Relaxed crystal structures

Cs2ZnH4 (Pnma), relaxed in r2SCAN+rVV10:
{"group": "Pnma", "cell": {"a": 8.456, "b": 6.225, "c": 10.932}, "sites": [["Cs", "4c", 0.6619, 0.25, 0.4042], ["Cs", "4c", 0.982, 0.25, 0.685], ["Zn", "4c", 0.2465, 0.25, 0.4155], ["H", "4c", 0.0522, 0.25, 0.4041], ["H", "4c", 0.3075, 0.25, 0.5591], ["H", "8d", 0.3178, 0.0338, 0.3482]]}

Zn(NH2)Cl (I212121), relaxed in r2SCAN+rVV10:
{"group": "I2_12_12_1", "cell": {"a": 5.169, "b": 5.478, "c": 9.127}, "sites": [["Zn", "4c", 0, 0.25, 0.161], ["N", "4a", 0.7839, 0, 0.25], ["H", "8d", 0.1647, 0.428, 0.6725], ["Cl", "4b", 0.25, 0.0028, 0]]}

Zn(NH3)CN2 (Pna21), relaxed in r2SCAN+rVV10:
{"group": "Pna2_1", "cell": {"a": 9.725, "b": 7.23, "c": 4.893}, "sites": [["Zn", "4a", 0.0832, 0.1133, 0], ["N", "4a", 0.9253, 0.1066, 0.2623], ["C", "4a", 0.8341, 0.2245, 0.2271], ["N", "4a", 0.7536, 0.3499, 0.1971], ["N", "4a", 0.043, 0.3308, 0.7429], ["H", "4a", 0.1189, 0.4295, 0.7378], ["H", "4a", 0.0327, 0.2743, 0.5524], ["H", "4a", 0.9525, 0.3947, 0.7872]]}

Zn(NH3)CN2 (P212121), relaxed in r2SCAN+rVV10:
{"group": "P2_12_12_1", "cell": {"a": 9.193, "b": 7.507, "c": 4.81}, "sites": [["Zn", "4a", 0.3279, 0.1197, 0.6891], ["N", "4a", 0.162, 0.0953, -0.0518], ["C", "4a", 0.0824, 0.2188, 0.0263], ["N", "4a", 0.0087, 0.3428, 0.1031], ["N", "4a", 0.3166, 0.3305, 0.4235], ["H", "4a", 0.3808, 0.4359, 0.4817], ["H", "4a", 0.3558, 0.2829, 0.2395], ["H", "4a", 0.2139, 0.3756, 0.3857]]}

ZnHCl (P212121), relaxed in r2SCAN+rVV10:
{"group": "P2_12_12_1", "cell": {"a": 4.472, "b": 5.799, "c": 8.162}, "sites": [["Zn", "4a", -0.0005, 0.6995, 0.5989], ["H", "4a", 0.2462, 0.8869, 0.5337], ["Cl", "4a", 0.233, 0.3653, 0.6799]]}

ZnHBr (P212121), relaxed in r2SCAN+rVV10:
{"group": "P2_12_12_1", "cell": {"a": 4.5, "b": 6.094, "c": 8.447}, "sites": [["Zn", "4a", -0.0008, 0.7013, 0.5973], ["H", "4a", 0.2471, 0.8775, 0.5329], ["Br", "4a", 0.2458, 0.3611, 0.6741]]}

Zn(NH3)CN2 (Cc), relaxed in r2SCAN+rVV10:
{"group": "Cc", "cell": {"a": 8.381, "b": 7.268, "c": 6.056, "beta": 93.81}, "sites": [["Zn", "4a", 0, 0.1249, 0], ["N", "4a", 0.0663, 0.0858, 0.3183], ["C", "4a", 0.1767, 0.1886, 0.3907], ["N", "4a", 0.2774, 0.2946, 0.4638], ["N", "4a", 0.1054, 0.3532, 0.8766], ["H", "4a", 0.1723, 0.4402, 0.9774], ["H", "4a", 0.1762, 0.3227, 0.7497], ["H", "4a", 1.0147, 0.4325, 0.8092]]}

BeZnH4 (C2221), relaxed in r2SCAN+rVV10:
{"group": "C222_1", "cell": {"a": 6.197, "b": 6.176, "c": 5.705}, "sites": [["Zn", "4b", 0, 0.1869, 0.25], ["Be", "4a", 0.32, 0, 0], ["H", "8c", 0.2025, 0.0144, 0.2171], ["H", "8c", 0.4613, 0.1871, 0.9973]]}

ZnC2N4H2 (Pnnm), relaxed in r2SCAN+rVV10:
{"group": "Pnnm", "cell": {"a": 6.602, "b": 8.534, "c": 3.288}, "sites": [["Zn", "2a", 0, 0, 0], ["N", "4g", 0.2215, 0.026, 0.5], ["C", "4g", 0.3358, 0.1489, 0.5], ["N", "4g", 0.4315, 0.2645, 0.5], ["H", "4g", 0.3023, 0.9241, 0.5]]}

ZnC2N4H2 (P21/c), relaxed in r2SCAN+rVV10:
{"group": "P2_1/n", "cell": {"a": 6.59, "b": 8.503, "c": 3.281, "beta": 97.27}, "sites": [["Zn", "2a", 0, 0, 0], ["N", "4e", 0.2254, 0.026, 0.5606], ["C", "4e", 0.3387, 0.1488, 0.5361], ["N", "4e", 0.4324, 0.264, 0.4999], ["H", "4e", 0.3076, 0.9241, 0.5829]]}

Zn(NH3)CN2 (P21/c), relaxed in r2SCAN+rVV10:
{"group": "P2_1/c", "cell": {"a": 7.547, "b": 4.682, "c": 9.637, "beta": 107.22}, "sites": [["Zn", "4e", 0.1503, 1.08, 0.8317], ["N", "4e", 0.9348, 0.3232, 0.8375], ["C", "4e", 0.8439, 0.2391, 0.917], ["N", "4e", 0.7484, 0.1487, -0.0108], ["N", "4e", 0.3588, 0.3487, 0.8287], ["H", "4e", 0.4874, 0.272, 0.8851], ["H", "4e", 0.334, 0.5303, 0.8792], ["H", "4e", 0.3596, 0.4035, 0.7265]]}

Zn(NH3)CN2 (Fdd2), relaxed in r2SCAN+rVV10:
{"group": "Fdd2", "cell": {"a": 18.373, "b": 15.673, "c": 4.666}, "sites": [["Zn", "16b", 0.0427, 0.8072, 0], ["N", "16b", 0.9591, 0.7997, 0.2673], ["C", "16b", 0.9221, 0.8606, 0.3548], ["N", "16b", 0.8867, 0.9198, 0.4485], ["N", "16b", 0.0456, 0.9068, 0.7178], ["H", "16b", 0.0756, 0.9576, 0.785], ["H", "16b", 0.0719, 0.8848, 0.5392], ["H", "16b", 0.9962, 0.9289, 0.6517]]}
